Relaxed structures from a DFT study of the I2 stacking fault on (0001) in a random wurtzite Al0.5In0.5N alloy

They can include metastable forms and reference structures, such as a clean host or a free molecule. Learned potentials proposed many of the starting structures, and made any amorphous part.

The alloy (36 Al, 36 In and 72 N atoms), relaxed in r2SCAN:
144
Lattice="9.9581 -5.7493 0 0 11.4986 0 0 1.9164 16.1023" pbc="T T T"
In 6.649 -1.825 0.207
Al 4.948 0.904 0.226
In 8.383 -4.776 0.251
Al 8.334 0.925 0.266
In 3.29 3.744 0.333
Al 0.034 3.905 0.317
In 4.9 6.768 0.349
Al 1.786 0.976 0.384
In 6.695 3.744 0.379
Al 1.563 6.794 0.432
In 0.017 9.578 0.379
Al 3.243 9.645 0.381
N 4.862 1.051 2.137
N 8.435 1.135 2.166
N 0.017 3.803 2.203
N 6.613 -1.933 2.332
N 1.871 0.855 2.32
N 3.12 9.512 2.302
N 8.333 6.5 2.359
N 1.568 6.93 2.368
N 3.496 3.673 2.479
N 9.926 3.892 2.539
N 6.662 4.041 2.54
N 4.721 6.593 2.505
In 1.747 4.833 2.936
In 4.862 -0.922 2.967
In 8.33 -0.856 2.975
In 0.081 1.825 3.028
Al 3.367 1.854 3.017
In 6.611 1.927 2.997
Al 9.905 2.042 3.009
In 6.613 7.555 3.018
Al 3.212 7.715 2.956
Al 1.624 10.538 2.994
Al 4.949 4.747 3.06
Al 8.327 4.791 3.1
N 3.314 7.749 4.839
N 1.504 10.638 4.921
N 3.335 1.825 5.002
N 9.72 2.085 4.965
N 4.859 4.637 4.957
N 8.401 4.876 4.998
N 4.979 -0.771 5.088
N 8.353 -0.739 5.096
N 6.593 1.727 5.126
N 1.839 4.681 5.071
N 6.854 7.572 5.125
N 0.036 1.699 5.21
Al 3.352 3.692 5.609
Al 9.925 3.945 5.615
In 1.566 6.756 5.563
Al 1.707 0.902 5.667
Al 4.973 0.974 5.742
Al 8.247 1.029 5.71
In 0.022 3.782 5.68
In 6.686 3.785 5.686
Al 8.346 6.613 5.748
In 4.968 6.664 5.657
In 3.252 9.685 5.706
In 6.661 -1.892 5.763
N 3.373 3.608 7.527
N 1.843 0.853 7.602
N 8.159 1.01 7.61
N 0.022 9.82 7.583
N 5.034 0.951 7.694
N 8.13 6.531 7.671
N 1.653 6.79 7.67
N 9.897 -1.955 7.772
N 6.827 3.654 7.828
N 5.107 6.743 7.797
N 3.348 9.837 7.848
N 6.458 -2.066 7.899
Al 3.385 1.833 8.216
In 9.953 -3.981 8.312
Al 8.291 4.732 8.343
In 1.713 4.775 8.324
Al 1.667 10.581 8.298
Al 5.018 -0.887 8.374
Al 6.646 1.842 8.364
In 9.88 2.038 8.387
In 5.041 4.695 8.382
Al 6.68 7.578 8.407
In 3.362 7.783 8.415
In 8.208 -0.951 8.512
N 3.326 1.967 10.103
N 1.602 10.375 10.208
N 5.218 -0.82 10.271
N 6.806 1.753 10.319
N 8.151 4.596 10.289
N 6.839 7.507 10.353
N 9.785 -3.773 10.454
N 5.11 4.877 10.519
N 1.438 4.981 10.457
N 3.187 7.815 10.537
N 9.893 1.946 10.566
N 8.277 -0.981 10.677
In 3.338 -0.027 10.92
Al 8.239 2.801 11.032
In 1.634 2.93 11.003
Al 6.739 5.671 11.036
In 9.868 5.675 11.013
Al 1.571 8.634 11.024
In 5.107 8.655 10.993
Al 8.261 -2.894 11.106
Al 6.701 0.01 11.127
Al 9.842 0.081 11.121
In 5.059 2.808 11.089
In 3.28 5.784 11.157
N 1.633 8.698 12.897
N 8.147 -2.963 13.037
N 9.754 0.136 13.012
N 8.071 2.753 12.971
N 6.851 5.56 12.986
N 6.614 0.031 13.127
N 3.501 0.148 13.052
N 1.839 3.015 13.118
N 9.857 5.856 13.139
N 5.146 8.717 13.131
N 5 2.856 13.272
N 3.33 5.582 13.293
Al 6.673 -1.872 13.694
In 9.94 -1.878 13.731
Al 8.219 0.986 13.706
Al 6.637 3.746 13.733
In 9.819 3.801 13.72
In 5.13 6.657 13.697
Al 8.266 6.691 13.664
In 1.708 1.022 13.804
Al 5.005 0.994 13.784
Al 3.391 3.776 13.829
In 1.597 6.753 13.805
In 3.332 9.644 13.762
N 8.31 6.68 15.535
N 6.649 -1.892 15.577
N 4.788 0.994 15.722
N 8.473 1.044 15.654
N 3.355 3.65 15.719
N 6.659 3.596 15.693
N 4.998 6.694 15.797
N 1.763 1.088 15.941
N 9.926 3.699 15.851
N 0.264 3.977 15.9
N 3.07 9.736 15.915
N 1.554 6.88 15.979

The alloy (36 Al, 36 In and 72 N atoms), relaxed in r2SCAN:
144
Lattice="9.9581 -5.7493 0 0 11.4986 0 1.6597 -0.9582 16.1044" pbc="T T T"
In 8.382 -4.788 0.249
In 6.659 -1.843 0.217
Al 4.946 0.908 0.224
Al 8.34 0.92 0.268
In 3.282 3.73 0.347
Al 0.038 3.893 0.314
Al 3.248 -1.855 0.382
Al 1.783 0.971 0.375
In 6.679 3.747 0.378
In 9.974 3.832 0.376
Al 1.569 6.786 0.43
In 4.9 6.751 0.355
N 4.855 1.06 2.135
N 9.978 -1.951 2.194
N 8.433 1.132 2.172
N 6.613 -1.926 2.348
N 1.87 0.858 2.309
N 3.118 9.514 2.304
N 8.335 6.5 2.353
N 1.569 6.925 2.365
N 3.496 3.676 2.483
N 9.924 3.892 2.537
N 6.659 4.046 2.539
N 4.724 6.594 2.512
In 1.741 4.832 2.938
In 10.04 -3.922 3.026
In 4.854 -0.911 2.968
In 8.344 -0.858 2.981
Al 3.362 1.857 3.018
In 6.607 1.931 2.997
Al 9.908 2.038 3.007
In 6.621 7.556 3.018
Al 3.209 7.715 2.956
Al 1.622 10.543 2.989
Al 4.948 4.749 3.067
Al 8.328 4.795 3.098
N 3.303 7.748 4.842
N 1.498 -0.848 4.91
N 3.324 1.837 4.995
N 9.724 2.082 4.966
N 4.857 4.643 4.963
N 8.407 4.89 4.997
N 6.87 -3.912 5.127
N 4.952 -0.748 5.097
N 8.375 -0.736 5.104
N 6.578 1.744 5.134
N 1.832 4.678 5.062
N 9.997 -4.037 5.194
Al 3.342 3.699 5.608
Al 9.929 3.944 5.599
In 1.566 6.736 5.583
In 4.979 6.68 5.635
In 9.997 -1.975 5.725
In 6.654 -1.863 5.723
In 3.228 -1.814 5.706
Al 1.698 0.915 5.662
Al 8.234 1.036 5.699
In 6.694 3.81 5.692
Al 4.946 1.003 5.754
Al 8.369 6.631 5.757
N 3.359 3.617 7.515
N 1.826 0.87 7.585
N 8.115 1.022 7.593
N 9.993 4.046 7.558
N 4.986 1.001 7.725
N 8.177 6.566 7.686
N 1.66 6.734 7.697
N 6.434 -1.997 7.85
N 9.931 -1.977 7.821
N 6.843 3.729 7.844
N 5.155 6.777 7.769
N 3.286 -1.684 7.855
Al 6.714 -3.836 8.348
Al 1.627 -0.882 8.295
Al 4.952 -0.871 8.332
Al 3.315 1.873 8.251
Al 6.628 1.912 8.343
In 9.866 1.999 8.337
In 5.011 4.732 8.341
Al 8.364 4.756 8.349
In 9.982 -3.987 8.444
In 1.74 4.738 8.442
In 3.381 7.749 8.4
In 8.217 -0.95 8.467
N 4.996 -0.87 10.205
N 3.058 2.086 10.165
N 1.439 10.631 10.209
N 6.927 -3.745 10.254
N 6.771 1.993 10.271
N 8.485 4.626 10.308
N 9.79 1.712 10.487
N 4.817 4.892 10.475
N 3.318 7.521 10.522
N 9.955 -3.899 10.632
N 8.473 -1.106 10.596
N 1.635 4.801 10.617
In 3.231 0.071 10.92
In 5.1 -2.863 10.985
In 4.907 2.833 11.014
Al 8.34 2.796 11.023
In 6.728 5.736 10.968
In 1.567 8.625 11.019
In 6.712 0.012 11.142
Al 1.559 2.918 11.066
Al 3.258 5.731 11.106
Al 9.906 5.711 11.055
Al 8.391 -2.909 11.159
Al 9.947 -0.082 11.151
N 3.476 0.141 13.049
N 8.46 2.682 12.98
N 1.468 2.969 12.971
N 9.801 5.632 12.996
N 3.326 5.778 12.967
N 5.198 -2.722 13.11
N 9.777 -0.121 13.066
N 6.801 5.826 13.108
N 1.551 8.761 13.146
N 8.3 -2.876 13.153
N 4.976 2.666 13.168
N 6.67 -0.007 13.307
Al 8.331 -4.773 13.686
Al 9.909 -1.912 13.72
In 1.624 0.967 13.719
In 6.737 3.768 13.676
Al 9.896 3.806 13.658
In 1.565 6.698 13.739
Al 6.698 -1.88 13.814
In 3.379 -1.844 13.789
Al 5.036 0.89 13.798
Al 8.311 0.872 13.764
In 3.266 3.826 13.797
In 5.01 6.768 13.784
N 9.956 3.795 15.531
N 8.305 -4.787 15.574
N 6.466 -1.879 15.745
N 10.144 -1.848 15.665
N 8.321 0.723 15.716
N 5.003 0.774 15.695
N 6.633 3.806 15.778
N 3.427 -1.789 15.931
N 1.92 1.089 15.887
N 1.636 6.575 15.868
N 4.739 6.857 15.932
N 3.218 3.989 15.972

The alloy (36 Al, 36 In and 72 N atoms), relaxed in r2SCAN:
144
Lattice="9.9581 -5.7493 0 0 11.4986 0 -1.6597 -0.9582 16.1046" pbc="T T T"
In 6.662 -1.825 0.205
Al 4.951 0.906 0.226
In 8.391 -4.787 0.254
Al 8.343 0.926 0.259
In 3.285 3.731 0.344
Al 0.044 3.905 0.32
In 4.913 6.755 0.338
Al 3.246 -1.852 0.386
Al 1.79 0.975 0.383
In 6.697 3.737 0.377
Al 1.565 6.788 0.429
In 0.007 9.576 0.384
N 4.86 1.057 2.133
N 8.438 1.142 2.164
N 0.026 3.81 2.206
N 3.12 -1.982 2.307
N 6.617 -1.929 2.328
N 1.874 0.86 2.319
N 8.336 -4.998 2.36
N 1.567 6.927 2.37
N 3.497 3.672 2.483
N 6.666 4.041 2.538
N 4.724 6.587 2.497
N -0.033 9.644 2.546
In 1.755 4.835 2.946
Al 3.218 7.713 2.947
In 6.61 -3.94 3.007
Al 1.626 -0.953 2.995
In 4.865 -0.919 2.959
In 8.332 -0.852 2.97
In 0.083 1.829 3.026
Al 3.368 1.854 3.021
In 6.608 1.928 2.997
Al -0.05 7.792 3.015
Al 4.952 4.746 3.061
Al 8.326 4.796 3.105
N 3.329 7.745 4.833
N 1.503 -0.844 4.924
N 3.335 1.826 5
N 4.862 4.629 4.958
N 8.395 4.895 5.005
N -0.235 7.839 4.979
N 6.844 -3.914 5.109
N 4.971 -0.773 5.076
N 8.344 -0.734 5.091
N 6.574 1.728 5.129
N 1.852 4.681 5.081
N 0.034 1.714 5.208
Al 3.362 3.682 5.623
In 1.586 6.757 5.566
Al -0.034 9.717 5.612
Al 8.336 -4.854 5.744
In 3.247 -1.817 5.695
Al 1.71 0.925 5.67
Al 4.954 0.96 5.75
Al 8.23 1.032 5.701
In 0.023 3.798 5.67
In 6.69 3.785 5.691
In 4.98 6.652 5.661
In 6.648 -1.887 5.76
N 3.394 3.582 7.543
N 1.844 0.905 7.607
N 8.123 1.023 7.596
N 0.016 9.858 7.581
N 8.113 -4.895 7.663
N 5.001 0.904 7.708
N 1.706 6.792 7.679
N 3.32 -1.672 7.834
N 6.857 3.647 7.836
N -0.049 3.84 7.759
N 5.136 6.691 7.8
N 6.44 -2.058 7.895
Al 1.669 -0.863 8.274
In -0.016 1.816 8.307
Al 3.399 1.827 8.281
Al 6.584 1.824 8.343
In 1.746 4.769 8.328
Al 8.282 4.813 8.312
In -0.072 7.787 8.28
Al 4.979 -0.947 8.428
In 5.062 4.649 8.413
In 3.43 7.784 8.413
Al 6.64 -3.887 8.454
In 8.199 -0.932 8.473
N 1.624 -0.893 10.156
N 3.458 1.999 10.218
N 8.11 4.887 10.225
N 6.466 1.696 10.287
N 6.636 -3.864 10.445
N 5.142 -1.081 10.363
N -0.236 2.079 10.439
N -0.048 7.517 10.418
N 1.54 4.916 10.471
N 3.561 7.781 10.529
N 8.245 -0.931 10.627
N 5.151 4.607 10.566
In -0.085 0.042 11.014
In 3.385 -0.019 11.046
Al 5.035 2.747 11.022
In 8.154 2.861 10.958
In 1.678 8.638 11.028
Al 5.101 -2.857 11.125
Al 8.177 -2.815 11.083
Al 6.591 -0.071 11.074
In 1.643 2.862 11.051
Al -0.065 5.736 11.058
In 3.401 5.748 11.107
Al 6.615 5.753 11.051
N 0.006 5.788 12.929
N 8.084 -2.767 12.982
N 6.432 -0.12 13.001
N 5.158 2.649 12.972
N 6.506 5.677 12.998
N 4.996 -2.846 13.136
N 0.16 0.126 13.119
N 8.175 3.002 13.096
N 1.837 8.778 13.141
N 3.345 -0.017 13.243
N 1.681 2.672 13.204
N 3.48 5.823 13.228
Al 6.582 3.816 13.633
In 8.275 -4.756 13.747
Al 6.583 -1.891 13.717
Al 4.981 0.856 13.738
In 8.186 0.94 13.701
In 3.452 3.75 13.708
Al 5.026 6.751 13.701
Al 3.364 -1.878 13.791
Al 1.73 0.884 13.804
In -0.051 3.833 13.777
In 1.669 6.769 13.809
In 0.021 9.641 13.823
N 6.644 3.802 15.512
N 5.007 6.73 15.586
N 3.143 -1.876 15.731
N 6.83 -1.832 15.662
N 5.001 0.714 15.696
N 1.695 0.771 15.701
N 8.275 0.829 15.842
N 3.331 3.798 15.805
N -1.391 1.1 15.91
N 0.097 -1.79 15.956
N -0.098 3.995 15.962
N 1.416 6.858 15.95

The alloy (36 Al, 36 In and 72 N atoms), relaxed in r2SCAN:
144
Lattice="9.9581 -5.7493 0 0 11.4986 0 1.6597 0.9582 16.1054" pbc="T T T"
In 8.349 -4.78 0.248
In 6.628 -1.871 0.18
Al 4.937 0.875 0.231
Al 9.991 -1.856 0.348
Al 8.322 0.904 0.272
In 3.288 3.713 0.34
In 4.876 6.712 0.338
Al 1.795 0.975 0.384
In 6.68 3.715 0.363
In 9.976 3.828 0.382
Al 1.561 6.785 0.443
Al 3.242 9.638 0.386
N 4.849 1.04 2.134
N 9.975 -1.942 2.225
N 8.424 1.137 2.168
N 6.601 -1.944 2.31
N 1.878 0.858 2.321
N 3.117 9.512 2.31
N 8.318 6.505 2.353
N 1.565 6.927 2.378
N 3.503 3.664 2.48
N 9.925 3.899 2.54
N 6.657 4.04 2.533
N 4.712 6.578 2.498
In 1.754 4.83 2.936
In 10.034 -3.927 3.014
In 4.858 -0.927 2.97
In 8.318 -0.858 2.96
Al 3.368 1.85 3.029
In 6.598 1.927 2.992
Al 9.902 2.046 3.007
In 6.596 7.548 3.014
Al 3.21 7.71 2.956
Al 1.624 10.541 2.998
Al 4.949 4.742 3.07
Al 8.324 4.797 3.093
N 3.318 7.743 4.846
N 1.506 10.648 4.927
N 3.344 1.829 5.01
N 9.725 2.1 4.961
N 4.862 4.643 4.972
N 8.409 4.904 4.992
N 4.968 -0.759 5.09
N 8.362 -0.722 5.077
N 6.587 1.741 5.125
N 1.853 4.676 5.065
N 6.846 7.585 5.116
N 9.998 -4.033 5.194
Al 3.356 3.69 5.626
Al 9.922 3.96 5.618
In 1.561 6.743 5.558
In 9.988 -1.953 5.669
In 6.667 -1.87 5.727
Al 1.707 0.92 5.661
Al 8.25 1.047 5.688
In 6.706 3.803 5.673
Al 8.351 6.648 5.742
In 4.976 6.671 5.679
In 3.247 9.681 5.708
Al 4.978 0.981 5.761
N 3.382 3.589 7.547
N 1.844 0.882 7.586
N 8.166 1.048 7.575
N 9.969 4.093 7.596
N 5.06 0.95 7.738
N 8.137 6.622 7.665
N 1.63 6.73 7.663
N 6.469 -2.011 7.843
N 9.899 -1.922 7.758
N 6.883 3.716 7.811
N 5.128 6.753 7.836
N 3.323 9.805 7.861
Al 3.394 1.812 8.246
In 9.964 -3.929 8.338
Al 1.654 10.62 8.276
Al 5.005 -0.93 8.381
Al 6.702 1.915 8.353
In 9.887 2.034 8.372
In 1.721 4.731 8.39
In 5.066 4.675 8.358
Al 8.299 4.848 8.359
In 3.324 7.726 8.4
Al 6.678 7.678 8.404
In 8.214 -0.898 8.465
N 3.348 1.873 10.141
N 1.563 10.547 10.153
N 5.18 -1.059 10.281
N 6.917 1.985 10.296
N 8.153 4.964 10.314
N 6.808 7.806 10.344
N 9.787 -3.663 10.483
N 9.923 1.748 10.528
N 5.175 4.645 10.483
N 1.493 4.799 10.549
N 3.11 7.487 10.511
N 8.286 -0.889 10.613
In 3.307 9.59 10.949
Al 6.723 -1.889 11.046
In 1.597 1.001 11.005
In 5.122 0.977 10.967
Al 6.749 3.778 11.011
In 5.051 6.716 11.004
Al 8.291 6.801 11.011
Al 9.863 -1.853 11.121
Al 8.324 0.942 11.145
In 3.332 3.803 11.085
In 9.845 3.84 11.056
Al 1.544 6.617 11.103
N 8.433 6.829 12.938
N 6.78 -1.801 12.997
N 6.697 3.583 12.976
N 1.459 6.574 12.992
N 9.818 -1.813 13.061
N 1.501 0.877 13.135
N 8.3 0.938 13.122
N 5.186 0.999 13.116
N 5.01 6.725 13.128
N 3.254 9.625 13.066
N 3.532 3.684 13.207
N 9.687 3.915 13.208
Al 8.3 -2.842 13.609
In 6.759 5.647 13.629
Al 6.689 0.009 13.719
Al 9.893 -0.008 13.72
Al 5.106 2.785 13.736
Al 9.876 5.763 13.682
In 1.533 8.595 13.744
In 3.365 0.1 13.809
Al 8.251 2.762 13.753
In 1.624 2.916 13.8
In 3.273 5.754 13.822
In 5.025 8.723 13.798
N 8.255 -2.9 15.508
N 9.96 5.715 15.552
N 6.444 0.015 15.681
N 10.127 0.049 15.673
N 8.286 2.596 15.708
N 5.03 2.68 15.658
N 6.643 5.687 15.742
N 3.427 0.134 15.949
N 11.579 2.73 15.878
N 4.734 8.774 15.949
N 1.91 3.005 15.957
N 3.213 5.902 16.005

The alloy (36 Al, 36 In and 72 N atoms), relaxed in r2SCAN:
144
Lattice="9.9581 -5.7493 0 0 11.4986 0 -1.6597 0.9582 16.1098" pbc="T T T"
In 8.389 -4.809 0.214
In 6.649 -1.832 0.217
Al 4.939 0.916 0.248
Al 8.343 0.905 0.279
In 6.695 3.755 0.349
Al 0.047 3.878 0.306
Al 3.237 -1.85 0.379
Al 1.784 0.97 0.372
In 3.289 3.732 0.35
Al 1.569 6.772 0.421
In 4.896 6.762 0.371
In 0.041 9.553 0.388
N 4.853 1.061 2.145
N 8.44 1.13 2.175
N 0.029 3.792 2.188
N 6.613 -1.927 2.342
N 1.873 0.854 2.311
N 8.335 6.495 2.329
N 3.11 9.515 2.302
N 1.568 6.918 2.363
N 3.499 3.673 2.486
N 6.663 4.049 2.524
N 4.721 6.592 2.519
N -0.029 9.639 2.542
In 1.747 4.826 2.94
In 4.855 -0.917 2.96
In 8.346 -0.863 2.968
In 0.079 1.82 3.015
Al 3.364 1.855 3.027
In 6.612 1.933 2.985
In 6.62 7.552 3.003
Al 3.208 7.713 2.954
Al -0.048 7.788 3.014
Al 1.623 10.542 3
Al 4.951 4.749 3.066
Al 8.33 4.796 3.09
N 3.309 7.748 4.839
N 1.503 -0.849 4.927
N 3.338 1.828 5.004
N 4.859 4.643 4.966
N 8.409 4.901 4.991
N -0.232 7.845 4.972
N 6.852 -3.913 5.107
N 4.966 -0.757 5.08
N 8.373 -0.726 5.088
N 6.589 1.738 5.119
N 1.843 4.673 5.067
N 0.039 1.714 5.191
Al 3.352 3.688 5.617
In 1.567 6.741 5.562
Al -0.034 9.71 5.622
In 6.663 -1.867 5.717
In 3.249 -1.815 5.702
Al 1.706 0.919 5.664
Al 8.243 1.041 5.7
In 0.03 3.785 5.695
In 6.7 3.8 5.668
Al 8.351 6.646 5.74
In 4.975 6.677 5.658
Al 4.976 0.981 5.754
N 3.372 3.585 7.532
N 1.842 0.88 7.589
N 8.141 1.032 7.596
N 0.013 9.841 7.606
N 5.05 0.951 7.724
N 8.13 6.615 7.658
N 1.646 6.735 7.667
N 6.458 -2.007 7.835
N 3.328 -1.685 7.847
N 6.858 3.71 7.805
N -0.055 3.801 7.787
N 5.118 6.761 7.812
Al 3.396 1.813 8.244
Al 1.672 -0.879 8.285
In 5.039 4.69 8.339
Al 8.279 4.834 8.341
In -0.077 7.766 8.345
Al 6.668 -3.82 8.385
Al 4.998 -0.916 8.381
In 0.003 1.788 8.363
Al 6.666 1.913 8.364
In 1.728 4.733 8.383
In 3.334 7.752 8.41
In 8.21 -0.928 8.48
N 3.364 1.879 10.133
N 1.611 10.544 10.168
N 6.8 -3.693 10.313
N 5.178 -1.033 10.28
N 6.85 1.999 10.323
N 8.12 4.928 10.282
N -0.175 1.999 10.523
N 5.093 4.685 10.46
N 1.498 4.82 10.532
N -0.059 7.462 10.499
N 3.129 7.543 10.521
N 8.302 -0.96 10.643
In 1.646 0.991 11.038
Al 6.662 3.833 11.003
In 5.059 6.744 11.022
Al 8.232 6.74 10.991
In -0.105 9.571 10.965
In 3.34 -1.879 11.051
Al 6.688 -1.903 11.052
Al 8.279 0.908 11.074
In 5.082 0.97 11.067
Al -0.036 3.828 11.107
In 3.293 3.781 11.114
Al 1.56 6.651 11.075
N 8.122 6.604 12.897
N 6.503 -1.818 13.01
N 8.088 0.842 12.956
N 0.21 3.684 13.01
N 6.411 3.879 12.971
N 1.645 6.71 12.957
N -0.054 9.607 13.076
N 3.481 -1.766 13.22
N 1.861 1 13.169
N 5.141 6.859 13.168
N 4.992 0.941 13.275
N 3.355 3.602 13.261
Al 6.6 5.719 13.619
In 8.286 -2.879 13.685
Al 5.016 -2.808 13.708
Al 6.598 -0.019 13.728
In 8.161 2.844 13.727
In 3.392 5.721 13.685
Al 3.359 0.046 13.827
In -0.006 0.097 13.766
Al 1.73 2.791 13.782
Al 4.977 2.792 13.791
In -0.055 5.718 13.757
In 1.69 8.672 13.797
N 6.698 5.674 15.497
N 4.981 -2.863 15.594
N 6.83 0.05 15.674
N 5.005 2.63 15.742
N 1.682 2.697 15.688
N 3.13 0.052 15.759
N 3.314 5.739 15.791
N 0.1 0.134 15.915
N 8.271 2.721 15.863
N -1.397 2.993 15.871
N -0.099 5.894 15.948
N 1.418 8.773 15.948

The alloy (36 Al, 36 In and 72 N atoms), relaxed in r2SCAN:
144
Lattice="9.9581 -5.7493 0 0 11.4986 0 0 -1.9164 16.1045" pbc="T T T"
In 8.387 -4.821 0.238
In 6.643 -1.875 0.18
Al 4.949 0.894 0.247
Al 8.336 0.895 0.256
In 3.297 3.728 0.349
Al 0.034 3.883 0.341
In 4.889 6.742 0.35
Al 3.244 -1.852 0.39
Al 1.794 0.966 0.383
In 6.685 3.712 0.362
Al 1.561 6.784 0.437
In 0.026 9.558 0.379
N 4.86 1.053 2.145
N 8.436 1.132 2.157
N 0.016 3.799 2.218
N 8.333 -5.006 2.346
N 3.117 -1.985 2.311
N 6.609 -1.942 2.311
N 1.879 0.851 2.319
N 1.564 6.925 2.374
N 3.5 3.669 2.488
N 9.928 3.891 2.537
N 6.661 4.039 2.533
N 4.717 6.584 2.505
In 1.747 4.827 2.94
In 6.611 -3.952 3.001
Al 1.625 -0.96 3
In 4.863 -0.924 2.961
In 8.324 -0.86 2.963
In 0.081 1.818 3.018
Al 3.369 1.852 3.03
In 6.613 1.927 2.995
Al 9.905 2.041 3.011
Al 3.21 7.711 2.955
Al 4.95 4.744 3.069
Al 8.329 4.791 3.094
N 3.313 7.744 4.841
N 1.504 -0.851 4.927
N 3.34 1.83 5.012
N 9.722 2.098 4.968
N 4.859 4.645 4.97
N 8.41 4.902 4.994
N 6.85 -3.912 5.103
N 4.968 -0.758 5.081
N 8.363 -0.721 5.081
N 6.587 1.743 5.127
N 1.841 4.674 5.073
N 0.041 1.715 5.195
Al 3.352 3.693 5.624
Al 9.925 3.961 5.621
In 1.563 6.745 5.559
Al 8.351 -4.849 5.737
In 6.664 -1.871 5.72
In 3.249 -1.817 5.702
Al 1.707 0.918 5.666
Al 8.242 1.044 5.698
In 0.021 3.789 5.687
In 6.702 3.806 5.673
In 4.977 6.677 5.664
Al 4.976 0.98 5.758
N 3.373 3.598 7.547
N 1.845 0.879 7.593
N 8.141 1.044 7.59
N 0.019 9.846 7.602
N 8.132 -4.873 7.652
N 5.051 0.949 7.732
N 1.636 6.742 7.665
N 6.46 -2.015 7.833
N 9.876 -1.942 7.782
N 3.328 -1.696 7.85
N 6.872 3.725 7.812
N 5.125 6.761 7.815
Al 3.395 1.818 8.241
Al 1.673 -0.885 8.287
Al 8.301 4.855 8.34
Al 6.672 -3.822 8.398
Al 5.001 -0.934 8.38
In 0.003 1.793 8.358
Al 6.671 1.926 8.357
In 9.875 2.027 8.352
In 1.698 4.739 8.372
In 5.054 4.697 8.354
In 3.336 7.736 8.411
In 8.189 -0.907 8.483
N 3.363 1.896 10.132
N 1.618 -0.969 10.173
N 6.802 -3.699 10.334
N 5.186 -1.071 10.276
N 6.847 2.027 10.307
N 8.178 4.978 10.279
N 9.798 -3.74 10.514
N 9.882 1.728 10.504
N 5.143 4.69 10.484
N 1.428 4.819 10.528
N 3.128 7.496 10.52
N 8.245 -0.907 10.643
Al 8.254 -4.717 11.033
In 3.35 -1.916 11.025
In 5.088 0.945 11.002
In 1.658 0.986 11.03
In 3.275 3.842 11.03
In 9.865 3.825 11.003
Al 6.753 3.872 10.977
Al 6.692 -1.926 11.092
Al 9.83 -1.909 11.086
Al 8.247 0.958 11.101
Al 1.534 6.643 11.073
In 5.062 6.738 11.078
N 6.829 3.96 12.92
N 1.586 6.71 12.948
N 8.165 -4.694 12.991
N 9.763 -2.048 12.972
N 8.028 1.036 13.022
N 6.636 -1.946 13.09
N 3.34 3.834 13.143
N 9.807 3.763 13.134
N 3.517 -1.867 13.164
N 5.017 0.739 13.177
N 1.89 0.831 13.159
N 5.158 6.842 13.236
Al 8.237 2.859 13.642
Al 6.688 5.774 13.646
Al 8.235 -2.889 13.682
Al 6.618 -0.107 13.734
In 9.813 -0.018 13.696
In 5.126 2.835 13.666
In 9.94 -5.703 13.767
Al 5.033 -2.831 13.784
Al 3.423 -0.084 13.791
In 1.596 2.877 13.837
In 3.331 5.848 13.8
In 1.695 8.672 13.778
N 8.31 2.797 15.516
N 6.648 5.707 15.538
N 8.475 -2.836 15.646
N 4.797 -2.834 15.73
N 6.653 -0.279 15.695
N 3.362 -0.186 15.695
N 9.927 -0.151 15.839
N 4.993 2.842 15.773
N 1.765 -2.752 15.927
N 0.262 0.126 15.932
N 1.553 3.024 16.011
N 3.072 5.905 15.95
